Relaxed surfaces of Ca2TiPt7P3 (I-4m2)

Miller indices refer to the conventional cell with roughly a = 4.1 Å, c = 27.2 Å. A slab's termination, or an adsorbate's site, needn't be the most stable one. Unless it was free, the lattice is the bulk crystal's, which may come from another functional.

A (116) slab (8 Ca, 12 P, 28 Pt and 4 Ti atoms), relaxed in r2SCAN with the first 26 atoms held:
52
Lattice="5.6857 0 0 0 15.9955 0 0 0 23.5133" pbc="T T F"
P 2.843 12.735 9.915
Pt 2.843 2.161 9.972
Pt 1.421 10.792 10.371
Pt 4.264 10.816 10.386
P 4.264 0.419 10.554
Ca 0 3.085 10.554
Pt 0 8.417 10.554
Ti 2.843 8.417 10.554
Ca 0 13.748 10.554
Pt 1.421 6.042 10.737
Pt 4.264 6.017 10.722
Pt 2.843 14.672 11.136
P 2.843 4.099 11.193
P 0 11.219 12.32
Pt 0 0.645 12.377
Pt 1.421 9.301 12.791
Pt 4.264 9.276 12.776
Ca 2.843 1.569 12.959
Ti 0 6.901 12.959
Pt 2.843 6.901 12.959
Ca 2.843 12.232 12.959
P 1.421 14.899 12.959
Pt 1.421 4.501 13.127
Pt 4.264 4.526 13.142
Pt 0 13.157 13.541
P 0 2.583 13.598
P 5.655 14.118 7.582
Pt 0.224 3.855 7.733
P 1.383 1.935 8.122
Ca 2.94 4.738 8.086
Pt 4.289 12.315 8.053
Pt 1.382 12.375 8.108
Ca 2.843 15.28 8.077
Pt 2.812 9.901 8.216
Ti 5.678 9.905 8.303
Pt 1.46 7.627 8.366
Pt 4.204 7.655 8.369
Pt 5.655 0.159 8.63
P 5.669 5.843 8.714
P 2.827 9.475 14.799
Pt 2.812 15.159 14.884
Pt 1.361 7.663 15.145
Pt 4.303 7.691 15.147
Ti 2.835 5.413 15.21
Pt 5.655 5.417 15.297
Ca 0 0.038 15.437
Pt 4.224 2.942 15.405
Ca 0.097 10.579 15.427
P 4.226 13.382 15.391
Pt 1.446 3.002 15.46
Pt 3.067 11.462 15.781
P 2.812 1.2 15.931

A (116) slab with CO added as an adsorbate (1 C, 8 Ca, 1 O, 12 P, 28 Pt and 4 Ti atoms), relaxed in r2SCAN with the first 28 atoms held:
54
Lattice="5.6857 0 0 0 15.9955 0 0 0 23.5133" pbc="T T F"
P 5.655 14.118 6.332
Pt 0.224 3.855 6.483
Ca 2.94 4.738 6.836
Pt 4.289 12.315 6.803
Ca 2.843 15.28 6.827
P 1.383 1.935 6.872
Pt 1.382 12.375 6.858
Pt 2.812 9.901 6.966
Pt 1.46 7.627 7.116
Pt 4.204 7.655 7.119
Ti 5.678 9.905 7.053
Pt 5.655 0.159 7.38
P 5.669 5.843 7.464
Pt 2.843 2.161 8.722
P 2.843 12.735 8.665
Pt 1.421 10.792 9.121
Pt 4.264 10.816 9.136
P 4.264 0.419 9.304
Ca 0 3.085 9.304
Pt 0 8.417 9.304
Ti 2.843 8.417 9.304
Ca 0 13.748 9.304
Pt 1.421 6.042 9.487
Pt 4.264 6.017 9.472
P 2.843 4.099 9.943
Pt 2.843 14.672 9.886
Pt 0 0.645 11.127
P 0 11.219 11.07
Pt 1.427 9.323 11.563
Pt 4.271 9.296 11.55
Ca 2.856 1.509 11.704
Pt 2.843 6.91 11.654
Pt 1.427 4.479 11.812
Pt 4.279 4.512 11.821
Ti 5.683 6.891 11.829
Ca 2.826 12.195 11.76
P 1.448 14.873 11.8
P 0.036 2.583 12.32
Pt 5.673 13.107 12.405
P 2.847 9.549 13.574
Pt 2.853 15.089 13.71
Ti 2.852 5.413 13.919
Pt 1.4 7.669 13.899
Pt 4.281 7.679 13.918
Pt 5.677 5.406 14.017
Pt 4.239 2.932 14.105
Ca 0.012 0.028 14.205
Pt 1.474 2.981 14.168
Ca 5.685 10.537 14.234
P 4.15 13.185 14.159
P 2.843 1.177 14.68
Pt 2.835 11.473 14.962
C 1.992 11.255 16.639
O 1.598 11.127 17.712

A (116) slab with CO added as an adsorbate (1 C, 8 Ca, 1 O, 12 P, 28 Pt and 4 Ti atoms), relaxed in r2SCAN with the first 28 atoms held:
54
Lattice="5.6857 0 0 0 15.9955 0 0 0 23.5133" pbc="T T F"
P 5.655 14.118 6.332
Pt 0.224 3.855 6.483
Ca 2.94 4.738 6.836
Pt 4.289 12.315 6.803
Ca 2.843 15.28 6.827
P 1.383 1.935 6.872
Pt 1.382 12.375 6.858
Pt 2.812 9.901 6.966
Pt 1.46 7.627 7.116
Pt 4.204 7.655 7.119
Ti 5.678 9.905 7.053
Pt 5.655 0.159 7.38
P 5.669 5.843 7.464
Pt 2.843 2.161 8.722
P 2.843 12.735 8.665
Pt 1.421 10.792 9.121
Pt 4.264 10.816 9.136
P 4.264 0.419 9.304
Ca 0 3.085 9.304
Pt 0 8.417 9.304
Ti 2.843 8.417 9.304
Ca 0 13.748 9.304
Pt 1.421 6.042 9.487
Pt 4.264 6.017 9.472
P 2.843 4.099 9.943
Pt 2.843 14.672 9.886
Pt 0 0.645 11.127
P 0 11.219 11.07
Pt 4.256 9.265 11.548
Pt 1.418 9.287 11.559
Ca 2.86 1.525 11.716
Pt 2.834 6.885 11.709
Ti 5.678 6.864 11.743
Ca 2.864 12.254 11.748
Pt 1.409 4.479 11.797
Pt 4.279 4.51 11.806
P 1.459 14.909 11.805
P 0.034 2.568 12.323
Pt 0.01 13.132 12.406
P 2.821 9.553 13.549
Pt 2.835 15.162 13.704
Ti 2.847 5.328 13.923
Pt 1.391 7.663 13.946
Pt 4.268 7.699 13.944
Pt 5.654 5.363 13.988
Pt 4.233 2.948 14.113
Ca 0.02 0.064 14.232
Pt 1.466 3.011 14.184
Ca 0.145 10.782 14.341
P 4.297 13.451 14.273
Pt 3.043 11.553 14.502
P 2.822 1.218 14.733
C 5.666 8.235 15.275
O 0.014 8.968 16.219

A (116) slab (8 Ca, 12 P, 28 Pt and 4 Ti atoms), relaxed in r2SCAN with the first 28 atoms held:
52
Lattice="5.6857 0 0 0 15.9955 0 0 0 23.5133" pbc="T T F"
P 5.655 14.118 6.332
Pt 0.224 3.855 6.483
Ca 2.94 4.738 6.836
Pt 4.289 12.315 6.803
Ca 2.843 15.28 6.827
P 1.383 1.935 6.872
Pt 1.382 12.375 6.858
Pt 2.812 9.901 6.966
Pt 1.46 7.627 7.116
Pt 4.204 7.655 7.119
Ti 5.678 9.905 7.053
Pt 5.655 0.159 7.38
P 5.669 5.843 7.464
Pt 2.843 2.161 8.722
P 2.843 12.735 8.665
Pt 1.421 10.792 9.121
Pt 4.264 10.816 9.136
P 4.264 0.419 9.304
Ca 0 3.085 9.304
Pt 0 8.417 9.304
Ti 2.843 8.417 9.304
Ca 0 13.748 9.304
Pt 1.421 6.042 9.487
Pt 4.264 6.017 9.472
P 2.843 4.099 9.943
Pt 2.843 14.672 9.886
Pt 0 0.645 11.127
P 0 11.219 11.07
Pt 1.428 9.312 11.555
Pt 4.277 9.275 11.552
Ca 2.855 1.521 11.71
Pt 2.831 6.897 11.655
Pt 1.416 4.473 11.81
Pt 4.272 4.51 11.82
Ti 5.678 6.876 11.824
Ca 2.848 12.223 11.773
P 1.456 14.887 11.806
P 0.031 2.578 12.328
Pt 5.684 13.121 12.421
P 2.828 9.466 13.56
Pt 2.836 15.147 13.71
Ti 2.842 5.394 13.92
Pt 1.381 7.639 13.913
Pt 4.285 7.665 13.914
Pt 5.654 5.389 14.024
Pt 4.236 2.946 14.12
Ca 0.01 0.052 14.206
Pt 1.463 3.004 14.187
Ca 0.101 10.553 14.203
P 4.217 13.354 14.23
Pt 3.073 11.427 14.599
P 2.829 1.214 14.704

A (116) slab (8 Ca, 12 P, 28 Pt and 4 Ti atoms), relaxed in HSE06+D4 with the first 28 atoms held:
52
Lattice="5.6857 0 0 0 15.9955 0 0 0 23.5133" pbc="T T F"
P 5.655 14.118 6.332
Pt 0.224 3.855 6.483
Ca 2.94 4.738 6.836
Pt 4.289 12.315 6.803
Ca 2.843 15.28 6.827
P 1.383 1.935 6.872
Pt 1.382 12.375 6.858
Pt 2.812 9.901 6.966
Pt 1.46 7.627 7.116
Pt 4.204 7.655 7.119
Ti 5.678 9.905 7.053
Pt 5.655 0.159 7.38
P 5.669 5.843 7.464
Pt 2.843 2.161 8.722
P 2.843 12.735 8.665
Pt 1.421 10.792 9.121
Pt 4.264 10.816 9.136
P 4.264 0.419 9.304
Ca 0 3.085 9.304
Pt 0 8.417 9.304
Ti 2.843 8.417 9.304
Ca 0 13.748 9.304
Pt 1.421 6.042 9.487
Pt 4.264 6.017 9.472
P 2.843 4.099 9.943
Pt 2.843 14.672 9.886
Pt 0 0.645 11.127
P 0 11.219 11.07
Pt 1.42 9.306 11.516
Pt 4.276 9.269 11.513
Ca 2.845 1.51 11.648
Pt 2.831 6.903 11.616
Ca 2.836 12.218 11.717
Pt 1.417 4.482 11.778
Pt 4.269 4.52 11.781
Ti 5.674 6.876 11.779
P 1.448 14.881 11.774
P 0.032 2.596 12.278
Pt 5.677 13.122 12.381
P 2.823 9.451 13.481
Pt 2.853 15.149 13.654
Pt 1.382 7.633 13.848
Ti 2.845 5.415 13.853
Pt 4.275 7.659 13.855
Pt 4.226 2.954 14.034
Pt 5.65 5.396 13.953
Ca 0.018 0.051 14.146
Pt 1.474 3.014 14.113
Ca 0.087 10.536 14.149
P 4.181 13.321 14.146
Pt 3.053 11.399 14.539
P 2.838 1.222 14.594

A (116) slab with CO added as an adsorbate (1 C, 8 Ca, 1 O, 12 P, 28 Pt and 4 Ti atoms), relaxed in HSE06+D4 with the first 28 atoms held:
54
Lattice="5.6857 0 0 0 15.9955 0 0 0 23.5133" pbc="T T F"
P 5.655 14.118 6.332
Pt 0.224 3.855 6.483
Ca 2.94 4.738 6.836
Pt 4.289 12.315 6.803
Ca 2.843 15.28 6.827
P 1.383 1.935 6.872
Pt 1.382 12.375 6.858
Pt 2.812 9.901 6.966
Pt 1.46 7.627 7.116
Pt 4.204 7.655 7.119
Ti 5.678 9.905 7.053
Pt 5.655 0.159 7.38
P 5.669 5.843 7.464
Pt 2.843 2.161 8.722
P 2.843 12.735 8.665
Pt 1.421 10.792 9.121
Pt 4.264 10.816 9.136
P 4.264 0.419 9.304
Ca 0 3.085 9.304
Pt 0 8.417 9.304
Ti 2.843 8.417 9.304
Ca 0 13.748 9.304
Pt 1.421 6.042 9.487
Pt 4.264 6.017 9.472
P 2.843 4.099 9.943
Pt 2.843 14.672 9.886
Pt 0 0.645 11.127
P 0 11.219 11.07
Pt 1.416 9.279 11.518
Pt 4.255 9.264 11.51
Ca 2.851 1.509 11.659
Pt 2.839 6.892 11.664
Ti 5.676 6.867 11.688
Ca 2.86 12.255 11.702
Pt 1.41 4.494 11.763
Pt 4.277 4.521 11.769
P 1.449 14.905 11.771
P 0.035 2.588 12.274
Pt 0.012 13.132 12.364
P 2.816 9.537 13.484
Pt 2.836 15.154 13.648
Ti 2.845 5.346 13.841
Pt 5.648 5.375 13.917
Pt 1.385 7.655 13.863
Pt 4.275 7.698 13.87
Pt 4.213 2.955 14.026
Pt 1.477 3.025 14.107
Ca 0.02 0.049 14.167
Ca 0.115 10.75 14.222
P 4.272 13.426 14.198
Pt 3.016 11.531 14.442
P 2.822 1.219 14.633
C 5.669 8.173 15.226
O 0.02 8.811 16.22

A (116) slab with CO added as an adsorbate (1 C, 8 Ca, 1 O, 12 P, 28 Pt and 4 Ti atoms), relaxed in HSE06+D4 with the first 28 atoms held:
54
Lattice="5.6857 0 0 0 15.9955 0 0 0 23.5133" pbc="T T F"
P 5.655 14.118 6.332
Pt 0.224 3.855 6.483
Ca 2.94 4.738 6.836
Pt 4.289 12.315 6.803
Ca 2.843 15.28 6.827
P 1.383 1.935 6.872
Pt 1.382 12.375 6.858
Pt 2.812 9.901 6.966
Pt 1.46 7.627 7.116
Pt 4.204 7.655 7.119
Ti 5.678 9.905 7.053
Pt 5.655 0.159 7.38
P 5.669 5.843 7.464
Pt 2.843 2.161 8.722
P 2.843 12.735 8.665
Pt 1.421 10.792 9.121
Pt 4.264 10.816 9.136
P 4.264 0.419 9.304
Ca 0 3.085 9.304
Pt 0 8.417 9.304
Ti 2.843 8.417 9.304
Ca 0 13.748 9.304
Pt 1.421 6.042 9.487
Pt 4.264 6.017 9.472
P 2.843 4.099 9.943
Pt 2.843 14.672 9.886
Pt 0 0.645 11.127
P 0 11.219 11.07
Pt 1.421 9.317 11.524
Pt 4.272 9.29 11.51
Ca 2.847 1.501 11.642
Pt 2.846 6.915 11.612
Ca 2.817 12.187 11.705
Pt 1.43 4.489 11.778
Pt 4.276 4.519 11.782
Ti 5.679 6.887 11.785
P 1.443 14.868 11.767
P 0.039 2.603 12.269
Pt 5.67 13.111 12.367
P 2.844 9.525 13.494
Pt 2.878 15.085 13.65
Ti 2.854 5.431 13.849
Pt 1.404 7.658 13.834
Pt 5.677 5.407 13.947
Pt 4.273 7.666 13.859
Pt 4.234 2.932 14.022
Ca 0.033 0.04 14.144
Pt 1.491 2.984 14.094
P 4.133 13.161 14.081
Ca 5.669 10.513 14.169
P 2.86 1.177 14.577
Pt 2.813 11.459 14.86
C 1.943 11.24 16.528
O 1.519 11.123 17.581
